Relaxed structures: amorphous Ge17Sb11Te72

A learned potential made each cell by melting and quenching, and DFT then relaxed it at 0 K.

A cell of the glass, with its volume free (Ge17Sb10Te70), relaxed in r2SCAN+rVV10:
97
Lattice="15.0357 0 0 0 15.0357 0 0 0 15.0357" pbc="T T T"
Te 0.393 14.801 0.008
Te 2.546 6.22 0.057
Te 8.885 4.607 0.301
Te 6.256 0.463 0.813
Te 12.744 14.66 0.851
Te 11.785 2.256 1.129
Te 9.664 8.902 1.206
Ge 4.683 7.535 1.286
Te 3.347 9.947 1.586
Te 0.585 8.801 1.989
Sb 12.401 6.779 2.106
Te 4.333 14.097 2.232
Te 5.917 11.563 2.411
Te 10.104 12.818 2.403
Te 8.5 0.235 2.569
Te 14.667 5.065 2.628
Te 12.188 10.437 2.734
Te 0.26 0.795 2.819
Te 10.45 4.881 2.769
Te 2.61 2.327 3.061
Ge 13.496 2.786 3.062
Ge 6.86 6.902 3.085
Te 5.54 4.051 3.164
Te 7.949 9.487 3.341
Te 14.195 12.091 3.65
Sb 3.17 5.565 3.855
Ge 11.035 0.429 4.421
Ge 8.161 13.093 4.383
Ge 3.543 10.025 4.481
Te 12.06 8.208 4.624
Te 1.211 8.446 4.72
Ge 5.344 14.034 4.828
Te 4.924 7.57 4.853
Ge 12.457 13.405 5.148
Te 8.636 6.226 5.222
Te 2.762 13.268 5.277
Te 12.542 2.413 5.46
Te 6.97 3.863 5.628
Sb 2.447 1.992 5.892
Ge 14.181 9.828 6.243
Te 5.175 1.338 6.312
Te 13.137 5.778 6.267
Te 9.198 14.972 6.335
Te 6.732 10.115 6.444
Te 2.566 4.753 6.481
Te 11.236 11.436 6.462
Te 14.422 14.062 6.886
Ge 7.617 7.695 7.189
Te 4.123 9.882 7.553
Sb 3.346 12.616 7.989
Te 14.184 7.745 8.05
Te 5.571 6.411 8.284
Te 0.26 11.506 8.279
Te 6.081 13.694 8.3
Sb 10.261 13.151 8.437
Te 10.64 2.604 8.635
Te 9.824 8.015 8.558
Te 8.03 3.531 8.676
Te 14.53 3.499 8.794
Sb 12.141 5.056 8.875
Te 12.674 14.601 8.998
Te 1.809 0.57 9.545
Te 7.212 11.402 9.622
Te 4.436 3.667 10.177
Te 1.125 9.269 10.195
Te 11.684 10.684 10.527
Sb 8.931 5.485 10.733
Te 6.613 7.253 10.673
Ge 1.073 5.545 10.896
Ge 9.247 9.529 10.869
Sb 14.058 2.017 11.141
Te 7.637 0.193 11.328
Te 3.653 11.515 11.299
Ge 2.831 2.106 11.447
Ge 2.282 13.838 11.539
Te 13.83 6.627 11.945
Ge 7.326 12.705 11.873
Te 11.693 3.416 11.999
Te 11.534 14.688 12.118
Sb 5.165 5.3 12.488
Te 2.695 7.386 12.456
Ge 11.219 12.121 12.626
Te 15.014 13.019 12.589
Te 7.602 3.826 12.733
Te 10.127 7.588 12.736
Te 0.959 3.478 12.765
Sb 1.135 10.22 12.904
Te 3.844 0.297 13.062
Te 5.234 12.233 13.417
Te 9.295 0.44 13.512
Te 8.885 11.554 13.597
Te 13.672 9.087 13.81
Te 13.028 4.901 13.994
Te 6.137 8.144 14.141
Te 12.816 11.663 14.647
Ge 8.476 7.143 14.723
Te 4.076 3.87 14.885

A cell of the glass, with its volume free (Ge17Sb12Te73), relaxed in r2SCAN+rVV10:
102
Lattice="15.3466 0 0 0 15.3466 0 0 0 15.3466" pbc="T T T"
Te 6.883 9.267 0.059
Te 7.71 1.395 0.186
Te 2.161 8.13 0.429
Te 9.542 8.348 0.705
Te 11.96 1.113 1.019
Te 3.707 2.566 1.022
Te 2.214 12.022 1.222
Te 7.768 3.938 1.39
Te 9.229 12.61 1.429
Te 12.89 9.499 1.735
Te 4.061 13.982 1.723
Sb 3.86 9.79 1.82
Te 13.762 12.983 1.939
Te 11.947 5.542 2.175
Te 6.875 11.373 2.195
Ge 5.489 3.647 2.601
Te 0.176 14.925 2.946
Te 5.397 6.293 3.006
Sb 11.164 2.993 3.089
Te 9.805 7.045 3.244
Te 1.085 5.86 3.333
Sb 15.213 9.84 3.532
Te 10.596 11.039 4.025
Ge 12.659 12.642 4.262
Te 7.076 13.638 4.318
Ge 3.232 6.897 4.381
Te 2.256 2.387 4.507
Te 13.595 3.231 4.497
Te 7.626 9.128 4.488
Te 3.071 9.494 4.566
Ge 14.056 0.701 4.829
Te 8.213 1.431 4.842
Te 5.544 2.124 4.818
Te 11.721 14.959 4.917
Te 14.789 7.435 4.994
Te 2.851 13.52 5.1
Te 9.07 4.039 5.641
Te 14.417 11.476 5.77
Sb 8.618 11.664 6.032
Sb 6.437 5.163 6.174
Ge 2.24 0.42 6.264
Sb 1.248 4.246 6.388
Te 8.435 7.293 6.545
Te 5.236 13.299 6.473
Te 3.353 6.075 6.869
Ge 12.002 5.866 7.016
Te 15.153 0.257 7.161
Te 13.016 8.361 7.523
Te 5.631 9.354 7.553
Te 9.718 14.235 7.935
Te 3.934 1.136 8.102
Te 1.444 9.365 8.417
Te 9.795 9.943 8.413
Te 11.885 2.017 8.474
Te 14.351 6.155 8.508
Te 12.584 13.264 8.615
Sb 8.687 3.277 8.654
Te 7.395 0.523 8.82
Te 2.128 3.048 8.928
Te 6.231 4.605 8.95
Te 10.492 5.844 9.267
Ge 3.786 10.006 9.264
Ge 7.365 9.956 9.388
Sb 0.795 12.072 9.492
Te 3.584 12.642 9.523
Sb 9.959 12.541 10.22
Ge 11.497 3.678 10.436
Te 6.981 12.362 10.395
Sb 12.823 0.035 10.48
Te 0.793 15.051 10.708
Te 13.341 9.613 10.886
Te 1.485 6.4 11.159
Te 14.032 3.517 11.297
Ge 14.16 6.41 11.288
Te 4.205 8.335 11.285
Sb 10.722 8.583 11.424
Ge 7.846 0.857 11.477
Te 9.095 3.314 11.624
Te 7.005 8.408 11.564
Te 10.179 14.93 11.907
Te 1.077 11.076 12.132
Te 1.721 2.609 12.79
Te 5.422 4.019 12.757
Ge 7.289 10.947 12.992
Te 4.474 15.286 13.017
Te 11.683 6.517 13.181
Ge 13.055 10.908 13.178
Sb 0.713 13.72 13.166
Te 13.219 13.537 13.275
Te 10.444 10.648 13.399
Ge 1.776 5.184 13.459
Te 4.659 11.103 13.806
Ge 13.775 3.515 13.947
Te 9.11 6.338 14.205
Ge 5.374 1.99 14.42
Te 11.294 2.857 14.384
Te 4.14 5.977 14.365
Te 7.854 13.678 14.416
Te 0.012 1.596 14.753
Ge 5.236 13.472 14.761
Te 14.958 5.694 14.871
Te 14.689 9.802 14.947

A cell of the glass, with its volume free (Ge17Sb10Te71), relaxed in r2SCAN+rVV10:
98
Lattice="15.0171 0 0 0 15.0171 0 0 0 15.0171" pbc="T T T"
Te 5.18 9.929 0.038
Ge 9.569 9.889 0.027
Ge 1.207 3.387 0.135
Te 6.05 7.228 0.314
Te 12.121 9.18 0.3
Te 9.317 12.468 0.295
Te 1.892 11.951 0.618
Sb 5.426 2.124 0.806
Ge 11.807 12.827 1.056
Te 14.481 1.819 1.367
Te 10.32 6.23 1.412
Te 2.781 4.628 1.856
Te 8.611 8.402 2.045
Sb 8.805 3.803 2.101
Ge 3.781 10.351 2.213
Ge 12.829 10.856 2.237
Te 1.377 8.816 2.297
Te 13.579 6.189 2.372
Te 11.544 14.995 2.509
Sb 0.243 13.133 2.595
Te 5.24 12.693 2.664
Te 7.287 0.935 2.819
Te 3.09 1.447 3.182
Te 7.744 11.562 3.194
Te 7.027 5.159 3.804
Sb 0.927 5.426 3.896
Te 5.172 8.44 3.87
Te 0.26 10.665 4.236
Te 10.979 10.998 4.245
Te 2.444 13.963 4.234
Ge 5.454 1.418 4.725
Ge 11.404 13.551 4.698
Te 10.539 2.574 4.792
Te 0.132 2.814 4.754
Ge 12.663 6.106 4.805
Te 10.368 7.266 5.266
Te 6.763 10.184 5.438
Ge 12.782 3.72 5.474
Te 2.711 11.077 5.554
Te 5.484 13.856 5.672
Te 3.327 8.062 6.011
Sb 8.827 4.785 6.052
Te 3.264 5.183 6.105
Te 13.465 14.263 6.131
Te 9.39 14.457 6.236
Te 14.414 7.062 6.446
Te 6.703 2.584 7.119
Te 8.934 11.903 7.325
Te 6.888 6.784 7.444
Ge 11.606 0.676 7.591
Te 2.419 0.888 7.635
Ge 5.234 4.733 7.684
Sb 11.939 7.638 7.923
Te 12.912 10.507 7.886
Te 13.223 3.452 8.037
Te 4.86 14.482 8.407
Te 10.852 4.746 8.729
Te 1.578 9.215 8.667
Sb 3.03 11.89 8.686
Te 5.417 10.352 8.94
Ge 7.016 12.64 9.178
Te 14.524 13.378 9.192
Te 9.487 8.972 9.264
Ge 10.873 11.49 9.614
Te 7.734 3.305 9.785
Te 11.664 14.219 9.929
Te 8.178 6.237 9.956
Te 8.875 0.008 10.223
Te 4.61 4.41 10.223
Te 2.239 1.538 10.279
Te 2.006 5.463 10.341
Ge 14.263 10.06 10.261
Te 13.471 7.367 10.455
Ge 2.453 8.01 10.8
Ge 11.195 8.438 11.3
Te 4.964 8.476 11.32
Te 2.441 12.137 11.497
Te 8.334 12.41 11.506
Sb 0.592 14.534 11.529
Te 5.378 0.698 11.806
Te 14.14 2.13 12.142
Te 10.136 2.551 12.063
Te 11.99 10.791 12.063
Te 11.802 4.702 12.58
Te 9.885 6.764 12.849
Te 1.089 9.017 12.838
Te 8.185 9.554 12.879
Sb 4.56 13.337 13.118
Te 4.347 6.265 13.261
Te 3.11 2.449 13.587
Te 0.059 5.375 13.908
Te 13.459 13.437 14.11
Te 6.872 0.333 14.159
Ge 13.135 1.029 14.234
Te 10.53 1.456 14.576
Sb 2.042 7.173 14.746
Te 2.528 14.649 14.665
Te 7.121 4.249 14.853

A cell of the glass, with its volume free (Ge17Sb12Te73), relaxed in r2SCAN+rVV10:
102
Lattice="15.3801 0 0 0 15.3801 0 0 0 15.3801" pbc="T T T"
Sb 4.633 8.969 0.383
Te 7.436 9.598 0.398
Sb 14.102 7.707 0.473
Te 3.192 1.372 0.584
Ge 14.555 12.168 0.613
Te 9.722 2.383 0.736
Te 5.483 6.242 1.054
Te 1.187 3.306 1.204
Te 9.934 6.45 1.267
Te 12.213 11.281 1.331
Te 14.859 14.696 1.309
Te 7.123 3.018 1.413
Ge 1.284 11.185 1.512
Te 1.235 8.548 1.702
Te 13.98 5.144 1.878
Te 5.894 12.505 2.257
Te 9.082 14.927 2.982
Te 12.712 9.214 3.076
Ge 7.151 1.338 3.413
Te 4.163 9.03 3.641
Te 1.893 12.63 3.644
Te 7.48 6.747 3.732
Te 4.819 0.185 3.759
Te 12.177 1.756 3.793
Ge 1.796 3.25 3.769
Ge 4.236 11.569 4.045
Ge 7.712 12.942 4.04
Te 9.17 10.809 4.208
Te 4.38 3.194 4.275
Sb 10.594 4.292 4.463
Te 13.286 5.587 4.501
Te 3.779 6.005 4.553
Te 12.297 13.64 4.704
Te 0.801 1.016 4.828
Te 1.091 5.477 4.99
Te 9.913 7.236 5.031
Te 14.147 10.693 5.138
Ge 10.508 0.214 5.478
Sb 6.422 8.814 5.499
Te 1.035 9.093 5.54
Te 7.766 2.67 5.552
Sb 13.68 2.324 6.152
Sb 10.953 11.637 6.31
Ge 6.888 13.571 6.272
Te 5.107 11.623 6.597
Sb 5.492 0.514 6.658
Te 11.299 3.939 7.204
Ge 1.884 1.229 7.277
Te 5.025 7.007 7.302
Te 3.131 14.319 7.385
Te 12.686 15.254 7.4
Te 12.144 8.324 7.479
Te 9.103 13.424 7.662
Te 3.341 3.342 7.76
Ge 9.717 7.095 7.787
Te 15.247 12.069 7.811
Te 8.274 9.433 8.04
Sb 9.54 1.868 8.309
Sb 0.393 9.215 8.335
Te 15.261 5.858 8.509
Te 0.012 1.502 9.06
Te 2.998 9.735 9.371
Te 12.92 12.166 9.364
Te 6.648 0.343 9.552
Te 6.618 7.819 9.591
Ge 12.304 9.626 9.741
Te 11.825 1.193 9.887
Sb 1.564 3.786 9.972
Te 8.613 3.804 10.169
Te 6.266 11.863 10.175
Te 11.429 5.823 10.515
Te 4.684 4.719 10.673
Ge 13.97 6.416 10.713
Sb 4.463 14.016 10.714
Ge 6.393 2.629 10.791
Te 9.935 9.821 10.886
Te 2.094 11.766 11.066
Te 14.209 8.909 11.437
Te 10.248 13.705 11.53
Te 2.502 1.327 11.77
Te 14.715 4.804 12.634
Te 10.345 0.801 12.823
Te 7.95 6.31 12.76
Ge 10.548 6.778 12.794
Te 6.642 10.845 12.783
Te 4.421 8.773 12.865
Te 14.663 1.327 13.214
Te 6.015 14.32 13.167
Ge 1.968 10.18 13.294
Te 6.417 1.706 13.364
Te 14.703 12.362 13.429
Te 4.341 5.024 13.451
Te 10.855 9.298 13.47
Ge 3.863 2.431 13.662
Te 9.311 12.315 13.72
Te 0.771 6.584 14.171
Sb 1.01 14.716 14.187
Te 11.622 5.345 14.661
Te 12.52 0.324 14.754
Te 3.068 11.928 15.121
Te 9.181 15.028 15.209
Ge 7.753 7.021 15.269
